Relaxed structures from a DFT study of interstitial H near the interface of Hf0.5Zr0.5O2/SiO2 on Si(001)

They can include metastable forms and reference structures, such as a clean host or a free molecule. Learned potentials proposed many of the starting structures, and made any amorphous part.

A periodic cell (H9Hf34O260Si244Zr32, charge +1), relaxed in HSE06:
579
Lattice="10.8885 10.8885 0 -10.8885 10.8885 0 1.0861 -0.355 38.0228" pbc="T T T"
O -8.043 13.612 0.144
O -2.562 8.106 0.211
O 2.853 13.614 0.15
O -2.567 18.996 0.205
Si -1.432 9.271 0.285
Si -6.867 14.736 0.284
Si 4.028 14.739 0.299
Si -1.428 20.153 0.272
Si 1.596 1.719 0.434
Si 2.006 7.067 0.428
Si -6.781 9.391 0.441
Si 4.108 9.395 0.45
Si 1.596 12.616 0.428
Si 2.008 17.947 0.386
Si -3.683 6.973 0.513
Si -3.685 17.859 0.507
Si -1.714 3.571 0.634
Si -3.397 12.688 0.583
Si 7.501 12.683 0.6
Si -1.716 14.46 0.624
Si 0.237 8.161 1.575
Si -8.058 10.942 1.638
Si 2.829 10.949 1.639
Si 0.243 19.038 1.555
Si 3.031 5.455 1.736
Si -2.419 10.909 1.724
Si 8.482 10.901 1.727
Si -5.225 13.676 1.668
Si 5.667 13.673 1.676
Si 3.024 16.35 1.726
Si -2.577 5.386 1.816
Si -5.253 8.193 1.759
Si 5.638 8.192 1.76
Si -2.578 16.274 1.811
Si 0.103 2.76 1.864
Si 0.099 13.651 1.859
Si -1.105 6.796 3.014
Si -9.362 9.535 3.01
Si 1.528 9.544 3.018
Si -6.619 12.271 2.991
Si 4.269 12.272 2.995
Si -1.101 17.684 3.005
Si 1.559 4.156 3.08
Si -6.548 6.8 3.135
Si 4.346 6.8 3.139
Si -3.858 9.573 3.06
Si 7.035 9.57 3.061
Si 1.556 15.047 3.075
Si -1.104 1.291 3.201
Si -3.966 4.111 3.171
Si -1.109 12.183 3.196
Si -3.968 15 3.166
Si -2.54 2.709 4.444
Si -7.977 8.191 4.393
Si -2.486 8.168 4.383
Si 2.913 8.192 4.394
Si -5.26 10.92 4.394
Si 5.63 10.918 4.394
Si -7.961 13.63 4.391
Si -2.542 13.6 4.441
Si 2.925 13.633 4.388
Si 0.212 16.379 4.448
Si -2.482 19.054 4.381
Si -5.247 5.47 4.547
Si 0.214 5.49 4.45
Si -10.632 10.838 4.505
Si 0.252 10.844 4.507
Si -5.243 16.358 4.549
Si -1.157 4.093 5.779
Si 4.251 4.084 5.812
Si -3.834 6.839 5.813
Si 1.569 6.848 5.787
Si 7.059 6.838 5.814
Si -6.605 9.546 5.767
Si -1.153 9.501 5.804
Si 4.286 9.546 5.768
Si -9.283 12.262 5.797
Si -3.907 12.256 5.787
Si 1.603 12.266 5.796
Si 6.982 12.254 5.787
Si -1.158 14.983 5.777
Si 4.25 14.973 5.812
Si 1.568 17.735 5.786
Si -1.152 20.387 5.804
Si 0.213 2.731 7.138
Si 2.91 5.476 7.142
Si -5.228 8.196 7.144
Si 5.662 8.195 7.144
Si -2.526 10.89 7.12
Si 8.363 10.889 7.119
Si -5.251 13.621 7.147
Si 0.212 13.622 7.138
Si 5.637 13.621 7.145
Si 2.91 16.365 7.143
Si -2.496 5.452 7.17
Si 0.207 8.162 7.171
Si -7.936 10.909 7.168
Si 2.951 10.91 7.165
Si -2.495 16.34 7.171
Si 0.208 19.049 7.172
Si -1.172 1.365 8.479
Si -3.889 4.086 8.502
Si 1.56 4.119 8.495
Si -6.594 6.814 8.496
Si -1.144 6.81 8.541
Si 4.295 6.814 8.495
Si -9.317 9.532 8.504
Si 1.572 9.533 8.503
Si -3.861 9.552 8.507
Si 7.028 9.551 8.507
Si -6.574 12.27 8.53
Si -1.172 12.255 8.479
Si 4.314 12.271 8.528
Si -3.888 14.974 8.503
Si 1.56 15.008 8.495
Si -1.143 17.699 8.543
Si 2.954 2.789 9.841
Si 0.169 10.873 9.831
Si 11.058 10.873 9.832
Si 2.954 13.677 9.841
Si 0.211 5.447 9.89
Si -5.24 5.451 9.865
Si 5.649 5.451 9.865
Si -7.935 8.186 9.864
Si -2.521 8.182 9.882
Si 2.953 8.186 9.862
Si 8.368 8.182 9.883
Si -5.193 10.916 9.876
Si 5.695 10.917 9.875
Si -2.539 13.6 9.859
Si 8.349 13.601 9.858
Si 0.212 16.335 9.892
Si 1.562 1.383 11.075
Si 1.563 12.271 11.075
Si -1.202 4.09 11.199
Si -3.9 6.822 11.222
Si 1.587 6.826 11.222
Si 6.988 6.822 11.222
Si -6.531 9.537 11.203
Si 4.357 9.537 11.202
Si -1.201 14.977 11.199
Si 1.588 17.715 11.223
Si 4.317 4.111 11.274
Si -1.181 9.544 11.267
Si 9.707 9.544 11.268
Si -3.859 12.252 11.292
Si 7.029 12.252 11.291
Si 4.317 14.999 11.274
Si 0.175 2.658 12.435
Si -7.919 10.979 12.403
Si 2.969 10.978 12.403
Si 0.177 13.547 12.435
Si -2.549 5.47 12.575
Si 2.967 5.522 12.609
Si -5.203 8.184 12.638
Si 0.222 8.18 12.581
Si 5.684 8.184 12.638
Si -2.548 16.358 12.573
Si 2.968 16.411 12.61
Si 0.222 19.069 12.581
Si -2.554 10.855 12.701
Si 8.333 10.856 12.702
Si -5.21 13.625 12.66
Si 5.679 13.625 12.66
Si 1.532 4.048 13.706
Si -9.218 9.611 13.745
Si 1.67 9.611 13.746
Si 1.534 14.936 13.707
Si -1.157 6.824 13.931
Si -6.608 12.209 13.928
Si -1.098 12.217 13.929
Si 4.281 12.207 13.928
Si 9.788 12.217 13.931
Si -1.157 17.712 13.929
Si -3.873 15.019 14.024
Si 7.015 15.019 14.024
Si -6.631 6.925 14.055
Si 4.256 6.926 14.054
Si -3.88 9.485 14.154
Si 7.007 9.485 14.154
Si 2.624 2.526 15.065
Si 0.046 5.186 15.063
Si 2.626 13.413 15.066
Si 0.047 16.075 15.062
Si 0.568 0.194 15.163
Si -2.162 2.978 15.188
Si -7.603 8.784 15.215
Si 3.283 8.783 15.219
Si -5.787 10.41 15.229
Si 5.1 10.408 15.231
Si 0.568 11.082 15.165
Si -2.159 13.865 15.185
Si -5.027 5.773 15.321
Si 5.861 5.773 15.318
Si -2.643 7.853 15.471
Si 8.245 7.852 15.468
O 1.567 1.405 15.606
O 1.568 12.293 15.607
O -1.046 4.093 15.671
O -1.046 14.981 15.67
O -3.821 6.773 15.775
O 7.067 6.772 15.774
H 0.831 16.7 16.15
H 0.83 5.809 16.151
O 3.052 3.339 16.407
O 3.058 14.224 16.408
O -2.716 13.102 16.52
O 8.168 13.108 16.524
O 0.328 10.263 16.57
H -5.511 10.837 16.631
H 5.378 10.837 16.632
O 0.328 21.15 16.567
O 5.14 5.4 16.731
O 2.502 8.665 16.691
O 5.143 16.29 16.736
O 2.507 19.555 16.688
O -1.974 8.109 16.962
O -1.972 18.997 16.957
Si 1.3 9.377 17.536
Si 1.302 20.264 17.531
O -4.412 14.433 17.941
Si 2.591 3.401 17.952
O -0.841 5.943 18.007
Si -3.018 13.619 18.017
Si 7.872 13.624 18.024
Si 2.592 14.288 17.952
O 6.477 14.438 17.955
O -0.843 16.828 18.001
O 1.075 4.008 18.085
Si 5.32 4.651 18.137
O 1.073 14.891 18.077
Si 5.318 15.544 18.144
Si -1.09 7.531 18.202
O 0.346 8.272 18.231
Si -1.086 18.417 18.194
O 0.352 19.153 18.222
O -1.658 3.505 18.505
O -1.661 14.39 18.503
O 3.829 4.219 18.637
Si -0.38 4.521 18.643
O -8.23 12.809 18.571
O 2.662 12.809 18.576
O 3.826 15.11 18.638
Si -0.38 15.405 18.636
O -8.91 10.273 18.697
O 1.982 10.274 18.7
O -3.39 12.399 18.984
O 7.504 12.403 18.991
O -4.957 5.585 19.325
O 5.941 5.578 19.316
Si -8.824 11.664 19.518
Si 2.067 11.664 19.523
O -1.855 7.765 19.646
O -1.845 18.659 19.64
O 0.561 1.268 19.905
O 0.561 12.154 19.905
O -4.224 10.102 20.002
O 6.668 10.107 20.005
O -0.163 4.756 20.223
O -0.159 15.64 20.215
Si -3.35 11.455 20.277
Si 7.541 11.461 20.285
O -1.763 11.147 20.497
O 9.127 11.149 20.508
Si -4.51 5.216 20.837
Si -4.509 16.104 20.83
O -7.953 11.507 20.867
O 2.935 11.508 20.874
Si -0.487 1.039 21.084
O -3.059 4.582 21.123
Si -0.491 11.925 21.079
O -3.059 15.476 21.132
Si -1.677 8.009 21.241
Si -1.663 18.903 21.233
Hf -4.88 8.813 21.318
Hf 6.013 8.816 21.317
O -4.526 6.686 21.541
O 6.359 6.687 21.53
O -5.599 15.068 21.476
O 5.294 15.069 21.488
O -0.508 8.968 21.624
O -0.5 19.865 21.625
O 3.271 5.786 21.718
O -3.819 12.13 21.66
O 7.071 12.132 21.669
O 3.271 16.673 21.727
Zr -1.156 4.49 21.834
Zr -1.146 15.376 21.829
O -0.841 2.424 21.924
O 4.167 8.263 21.947
O -0.844 13.311 21.917
O -6.722 8.259 21.96
O 7.873 8.577 22.043
O -1.547 6.611 22.11
O -3.024 8.584 22.052
O -1.529 17.501 22.096
O 2.851 3.179 22.201
Si 3.899 4.388 22.232
O 1.573 7.718 22.195
O 2.862 14.066 22.212
Si 3.904 15.28 22.247
O 1.572 18.603 22.204
O 0.187 0.308 22.37
Si 3.037 7.211 22.421
O 0.175 11.19 22.366
Si 3.036 18.096 22.434
O -5.434 10.261 22.618
O 5.457 10.265 22.618
Hf -7.762 11.956 22.772
Hf 3.136 11.959 22.78
O 0.405 4.815 23.191
Zr 0.708 9.253 23.151
O 0.407 15.694 23.188
Zr 0.711 20.138 23.161
O -8.28 9.999 23.314
O 2.609 9.996 23.312
Zr -3.281 17.536 23.346
Zr -3.297 6.65 23.372
Hf -4.299 11.76 23.548
Hf 6.593 11.762 23.559
O -6.011 12.812 23.589
O 4.887 12.818 23.605
O 1.608 1.851 23.78
O 1.603 12.732 23.767
O 3.861 4.605 23.893
O -4.409 5.032 23.889
O 3.858 15.499 23.905
O -4.405 15.913 23.87
Hf -0.44 1.573 23.972
O -2.023 4.887 23.985
Hf -0.438 12.462 23.969
O -2.468 12.881 24.038
O 8.422 12.882 24.045
O -2.021 15.779 23.972
O 3.358 7.22 24.093
O -4.999 7.618 24.121
O 5.898 7.617 24.097
O 3.353 18.109 24.105
Hf 1.857 3.857 24.217
Zr -6.431 9.214 24.17
Zr 4.458 9.218 24.163
Hf 1.858 14.737 24.224
O 0.584 7.85 24.712
O 0.589 18.739 24.723
Zr -0.46 6.037 24.785
O -0.25 10.659 24.786
O 10.64 10.659 24.788
Zr -0.452 16.93 24.779
O -2.163 18.345 24.829
O -2.161 7.446 24.855
O -4.629 10.178 24.937
O 6.247 10.176 24.941
Hf 5.072 5.936 25.018
O -7.165 11.223 25.146
O 3.722 11.221 25.141
Zr -3.363 14.515 25.066
Zr 7.52 14.518 25.081
Hf 5.048 16.826 25.054
O 0.119 3.092 25.306
O 0.122 13.969 25.308
O 1.392 5.502 25.502
O -4.317 12.596 25.549
O 1.392 16.386 25.503
O 6.578 12.592 25.564
Zr -6.352 13.093 25.742
Zr 4.542 13.095 25.762
O 2.712 3.051 25.965
Hf 2.15 7.351 26.038
O 2.714 13.916 25.952
O -5.289 14.922 25.996
O 5.595 14.923 26
O -7.179 8.786 26.085
O 3.713 8.778 26.08
Hf 2.158 18.224 26.068
O -4.177 6.286 26.405
O 6.704 6.287 26.39
O 3.763 6.031 26.537
O -2.231 9.734 26.608
O 8.634 9.761 26.582
O 3.765 16.946 26.577
O -1.081 6.015 26.68
O -1.102 16.894 26.656
Hf 8.312 7.591 26.835
Hf -0.33 10.468 26.833
Hf 10.544 10.455 26.834
Zr -4.02 10.639 26.796
Zr 6.84 10.648 26.808
O 1.474 0.798 26.934
Hf -2.568 7.566 26.864
O 1.273 9.128 26.932
O 1.481 11.68 26.928
O 1.279 20.028 26.938
O -2.893 3.755 26.982
Zr -7.852 10.485 26.977
Zr 3.046 10.483 26.973
O -2.887 14.643 26.968
O -0.938 1.483 27.114
O -0.942 12.369 27.118
Hf 0.928 2.731 27.192
Hf 0.94 13.62 27.21
O -6.187 11.833 27.407
O 4.717 11.799 27.405
O -4.37 8.834 27.629
O 6.528 8.821 27.635
Zr -4.385 4.928 27.966
Zr -4.352 15.812 27.95
O 1.956 6.893 28.075
O 1.899 17.777 28.111
O -0.919 18.808 28.099
O -0.914 7.883 28.192
O -3.619 12.042 28.224
O 7.276 12.038 28.237
O -0.49 3.919 28.269
O -0.494 14.815 28.266
O 2.242 3.765 28.436
Zr 3.427 5.457 28.428
O 2.249 14.667 28.392
Hf -2.004 13.399 28.458
Hf 8.875 13.39 28.463
O 4.916 14.567 28.54
O -2.855 6.161 28.627
O -5.995 14.624 28.555
Zr 3.359 16.377 28.566
O -2.859 17.069 28.613
Hf -0.924 5.843 28.845
Hf -0.923 16.759 28.816
O -5.68 6.423 28.922
O 5.185 6.415 28.915
O -0.248 10.324 28.921
O 10.601 10.326 28.927
Zr 0.852 8.506 29.04
O -8.114 9.711 28.963
O 2.781 9.71 28.96
Zr 0.82 19.406 29.053
Zr -5.29 12.768 29.256
Zr 5.607 12.784 29.274
O 0.918 12.761 29.44
O 0.872 1.85 29.451
Hf -5.122 8.351 29.458
Hf 5.765 8.355 29.467
O -3.591 14.35 29.47
O 7.309 14.358 29.489
O -5.488 10.51 29.71
O 5.405 10.47 29.715
O -7.179 12.411 29.956
O 3.739 12.398 29.968
O 0.349 6.832 30.186
O 0.177 17.825 30.192
Hf 2.283 2.92 30.275
H 1.759 5.913 30.29
O -1.633 12.75 30.337
Hf 2.359 13.861 30.28
O 2.593 5.377 30.403
O -3.508 8.236 30.436
O 9.238 12.749 30.351
O 2.896 15.995 30.448
O 7.361 8.215 30.471
Hf -7.277 10.382 30.596
Hf 3.612 10.372 30.605
Zr 0.002 11.371 30.649
Zr 10.841 11.342 30.672
O -1.291 4.647 30.849
O -1.341 15.543 30.829
O -6.457 8.51 30.982
O 4.422 8.487 30.999
O 0.89 9.329 30.961
O 0.876 20.247 30.972
O -5.013 13.348 31.314
O 5.849 13.399 31.334
Zr -2.956 14.13 31.485
Zr 7.925 14.134 31.5
O 1.915 0.873 31.674
O 1.969 11.725 31.676
O 1.061 14.578 31.733
O 1.106 3.688 31.809
O 3.618 3.553 31.936
Si -3.145 8.42 31.995
Si 7.7 8.411 32.035
Si -0.302 15.388 32.046
Si -0.278 4.494 32.09
O 3.508 14.277 32.141
O -3.794 4.947 32.176
O -1.677 7.848 32.206
O -3.843 15.812 32.169
Hf 0.261 18.75 32.233
Hf 0.302 7.872 32.264
O 2.403 18.12 32.341
O -1.729 18.739 32.283
O 2.419 7.216 32.413
O -3.371 9.964 32.388
O 7.44 9.951 32.426
O -0.975 11.016 32.376
O 9.849 10.973 32.377
Si -6.063 13.551 32.54
Si 4.83 13.495 32.604
Zr 2.519 16.083 32.553
Zr 2.558 5.203 32.67
O 0.368 5.818 32.737
O -3.05 12.607 32.718
O 7.807 12.599 32.724
O 0.35 16.706 32.696
O -4.328 7.611 32.837
O 3.217 9.845 32.795
O -7.652 9.888 32.767
O 6.497 7.591 32.858
O -6.725 12.125 32.936
Hf -6.83 7.975 33.044
Si -2.448 11.148 33.02
Si 8.384 11.133 33.036
O 4.259 12.012 32.968
O 4.762 16.884 33.042
O 4.727 5.965 33.071
Hf 4.095 7.989 33.071
Si -8.18 11.391 33.066
Si 2.75 11.372 33.08
O -1.097 3.591 33.189
Si 6.381 5.939 33.202
Si -4.48 5.972 33.188
O -1.103 14.493 33.167
O -5.515 14.242 33.91
O 5.426 14.209 33.94
O 0.284 8.74 34.029
O 0.289 19.609 34.015
O 1.895 0.78 34.395
O 1.924 11.684 34.392
O 2.457 16.14 34.502
O 2.447 5.234 34.583
O -3.684 5.857 34.603
O -2.621 10.969 34.638
O -3.688 16.726 34.601
O 8.24 10.964 34.654
Si -0.891 14.335 34.828
Si -0.9 3.438 34.852
O 3.451 7.645 34.93
O 3.416 18.553 34.897
O 0.624 2.883 35.191
O 0.631 13.781 35.173
O -1.618 7.466 35.336
O -2.085 13.401 35.338
O -1.627 18.354 35.334
O 3.469 2.529 35.406
O -1.253 4.913 35.395
O 3.484 13.433 35.417
O 8.793 13.394 35.355
Si -5.796 13.69 35.443
O -1.249 15.804 35.382
Si 1.947 1.934 35.548
Si -0.14 8.166 35.472
O -4.688 12.485 35.547
Si 1.96 12.843 35.539
Si 5.108 13.694 35.473
Si 2.455 17.389 35.534
Si -0.138 19.039 35.456
Si -2.397 6.067 35.582
Si 2.464 6.518 35.585
Si -3.079 12.151 35.642
O 6.196 12.472 35.612
Si -2.396 16.952 35.577
Si 7.803 12.141 35.672
O 0.954 7.033 35.824
O 0.942 17.893 35.809
O -0.094 9.243 36.708
O -5.469 14.683 36.694
O 5.434 14.696 36.715
O -0.086 20.116 36.695
O 1.879 1.236 37.002
O 2.868 5.935 37.036
O 1.88 12.144 36.995
O 2.881 16.82 36.99
O -3.021 6.012 37.074
O -3.023 16.894 37.069
O -2.771 11.712 37.152
O 8.143 11.693 37.17
H -0.159 3.635 37.321
H -5.05 9.611 37.252
H 5.833 9.606 37.254
H -0.158 14.527 37.313
O -6.78 7.909 37.986
O 4.103 7.912 38.005
